Relaxed structures from a DFT study of the reaction Ru(acac)2(CO)2* → Ru(CH3C(O)CHC(CH2)O)(acac)(CO)2* + H* on Ru(0001) precovered with 13.2 Al per nm²

They can include metastable forms and reference structures, such as a clean host or a free molecule. Learned potentials proposed many of the starting structures, and made any amorphous part.

A slab (Al21Ru100), relaxed in rev-vdW-DF2 with the first 50 atoms held:
121
Lattice="13.5531 0 0 -6.7765 11.7373 0 0 0 27.5" pbc="T T F"
Ru 0 1.565 6
Ru 2.711 1.565 6
Ru 5.421 1.565 6
Ru 8.132 1.565 6
Ru 10.842 1.565 6
Ru -1.355 3.912 6
Ru 1.355 3.912 6
Ru 4.066 3.912 6
Ru 6.777 3.912 6
Ru 9.487 3.912 6
Ru -2.711 6.26 6
Ru 0 6.26 6
Ru 2.711 6.26 6
Ru 5.421 6.26 6
Ru 8.132 6.26 6
Ru -4.066 8.607 6
Ru -1.355 8.607 6
Ru 1.355 8.607 6
Ru 4.066 8.607 6
Ru 6.776 8.607 6
Ru -5.421 10.955 6
Ru -2.711 10.955 6
Ru 0 10.955 6
Ru 2.711 10.955 6
Ru 5.421 10.955 6
Ru 1.355 0.782 8.138
Ru 4.066 0.782 8.138
Ru 6.777 0.782 8.138
Ru 9.487 0.782 8.138
Ru 12.198 0.782 8.138
Ru 0 3.13 8.138
Ru 2.711 3.13 8.138
Ru 5.421 3.13 8.138
Ru 8.132 3.13 8.138
Ru 10.843 3.13 8.138
Ru -1.355 5.477 8.138
Ru 1.355 5.477 8.138
Ru 4.066 5.477 8.138
Ru 6.777 5.477 8.138
Ru 9.487 5.477 8.138
Ru -2.711 7.825 8.138
Ru 0 7.825 8.138
Ru 2.711 7.825 8.138
Ru 5.421 7.825 8.138
Ru 8.132 7.825 8.138
Ru -4.066 10.172 8.138
Ru -1.355 10.172 8.138
Ru 1.355 10.172 8.138
Ru 4.066 10.172 8.138
Ru 6.777 10.172 8.138
Ru 8.135 1.557 10.247
Ru 10.844 1.557 10.248
Ru -1.353 3.91 10.232
Ru 4.072 3.915 10.246
Ru 6.776 3.911 10.235
Ru 9.488 3.914 10.243
Ru -2.715 6.258 10.24
Ru 0.004 6.264 10.239
Ru 5.423 6.263 10.24
Ru 8.136 6.262 10.248
Ru -4.069 8.6 10.249
Ru -1.352 8.61 10.246
Ru 6.777 8.602 10.24
Ru -5.426 10.959 10.232
Ru -2.705 10.952 10.237
Ru 5.418 10.959 10.245
Ru 0 1.564 10.26
Ru 2.711 1.561 10.255
Ru 5.421 1.56 10.252
Ru 1.356 3.917 10.253
Ru 2.712 6.259 10.255
Ru 1.356 8.607 10.252
Ru 4.064 8.609 10.256
Ru -0.001 10.955 10.252
Ru 2.714 10.957 10.253
Ru 8.132 3.147 12.348
Ru 10.849 3.146 12.343
Ru -1.365 5.464 12.34
Ru 6.792 5.465 12.349
Ru -2.723 7.81 12.344
Ru -4.088 10.163 12.337
Ru 6.8 10.155 12.343
Ru 1.359 0.773 12.371
Ru 4.064 0.77 12.392
Ru 6.785 0.793 12.406
Ru 9.492 0.798 12.416
Ru 12.205 0.784 12.416
Ru -0.004 3.135 12.37
Ru 2.72 3.13 12.377
Ru 5.44 3.13 12.363
Ru 1.349 5.479 12.393
Ru 4.098 5.481 12.391
Ru 9.494 5.468 12.419
Ru -0.013 7.815 12.405
Ru 2.724 7.825 12.4
Ru 5.441 7.824 12.369
Ru 8.133 7.832 12.4
Ru -1.366 10.16 12.399
Ru 1.359 10.172 12.397
Ru 4.087 10.167 12.411
Al 2.67 1.534 14.477
Al 0.036 1.599 14.477
Al 5.408 1.615 14.49
Al 8.137 1.788 14.489
Al 10.886 1.784 14.482
Al 1.326 3.901 14.475
Al 4.192 3.95 14.47
Al -2.549 4.594 14.456
Al 7.981 4.617 14.466
Al -0.188 6.138 14.476
Al 2.759 6.234 14.488
Al 5.799 6.375 14.472
Al -4.037 7.117 14.472
Al -1.548 8.507 14.481
Al 1.325 8.582 14.488
Al 4.204 8.575 14.499
Al -5.456 9.493 14.453
Al -2.923 10.848 14.468
Al 5.656 10.889 14.48
Al -0.053 10.953 14.485
Al 2.763 11.003 14.485
